Relaxed crystal structures

Sc2NbC3 (Immm), relaxed in r2SCAN:
{"group": "Immm", "cell": {"a": 3.235, "b": 9.779, "c": 4.559}, "sites": [["Nb", "2a", 0, 0, 0], ["Sc", "4g", 0, 0.3331, 0], ["C", "2c", 0.5, 0.5, 0], ["C", "4h", 0, 0.3441, 0.5]]}

MgNbB4 (P6/mmm), relaxed in r2SCAN:
{"group": "P6/mmm", "cell": {"a": 3.061, "c": 13.926}, "sites": [["Nb", "2e", 0, 0, 0.1207], ["Mg", "2e", 0, 0, 0.3774], ["B", "2c", "1/3", "2/3", 0], ["B", "4h", "1/3", "2/3", 0.2445], ["B", "2d", "1/3", "2/3", 0.5]]}

NbAlB4 (P6/mmm), relaxed in PBEsol:
{"group": "P6/mmm", "cell": {"a": 2.996, "c": 6.784}, "sites": [["Nb", "1a", 0, 0, 0], ["Al", "1b", 0, 0, 0.5], ["B", "4h", "1/3", "2/3", 0.2596]]}

LiMg2Nb3B12 (P6/mmm), relaxed in r2SCAN:
{"group": "P6/mmm", "cell": {"a": 5.255, "c": 7.044}, "sites": [["Nb", "1a", 0, 0, 0], ["Nb", "2c", "1/3", "2/3", 0], ["Li", "1b", 0, 0, 0.5], ["Mg", "2d", "1/3", "2/3", 0.5], ["B", "12n", 0.3332, 0, 0.2424]]}

Li2Nb3O6 (P63/mcm), relaxed in PBEsol:
{"group": "P6_3/mcm", "cell": {"a": 5.051, "c": 10.416}, "sites": [["Li", "4d", "1/3", "2/3", 0], ["Nb", "6g", 0.3267, 0, 0.25], ["O", "12k", 0.6567, 0, 0.1299]]}

LiNbB4 (Immm), relaxed in PBEsol:
{"group": "Immm", "cell": {"a": 3.026, "b": 5.207, "c": 6.703}, "sites": [["Li", "2a", 0, 0, 0], ["Nb", "2c", 0.5, 0.5, 0], ["B", "8l", 0, 0.3283, 0.244]]}

Mg2Nb3AlB12 (P6/mmm), relaxed in r2SCAN:
{"group": "P6/mmm", "cell": {"a": 5.252, "c": 6.951}, "sites": [["Nb", "1a", 0, 0, 0], ["Nb", "2c", "1/3", "2/3", 0], ["Al", "1b", 0, 0, 0.5], ["Mg", "2d", "1/3", "2/3", 0.5], ["B", "12n", 0.3326, 0, 0.2494]]}

MgNbB4 (P6/mmm), relaxed in PBEsol:
{"group": "P6/mmm", "cell": {"a": 3.037, "c": 7.001}, "sites": [["Nb", "1a", 0, 0, 0], ["Mg", "1b", 0, 0, 0.5], ["B", "4h", "1/3", "2/3", 0.2422]]}

MgNbB4 (Pmma), relaxed in r2SCAN:
{"group": "Pmma", "cell": {"a": 5.312, "b": 3.363, "c": 6.192}, "sites": [["Nb", "2e", 0.25, 0, 0.1261], ["Mg", "2e", 0.25, 0, 0.6221], ["B", "4j", 0.5819, 0.5, 0.1271], ["B", "4j", 0.5846, 0.5, 0.6259]]}

MgNbB4 (Pmmm), relaxed in r2SCAN:
{"group": "Pmmm", "cell": {"a": 3.071, "b": 5.372, "c": 3.351}, "sites": [["Nb", "1a", 0, 0, 0], ["Mg", "1f", 0.5, 0.5, 0], ["B", "2n", 0, 0.3331, 0.5], ["B", "2p", 0.5, 0.1678, 0.5]]}
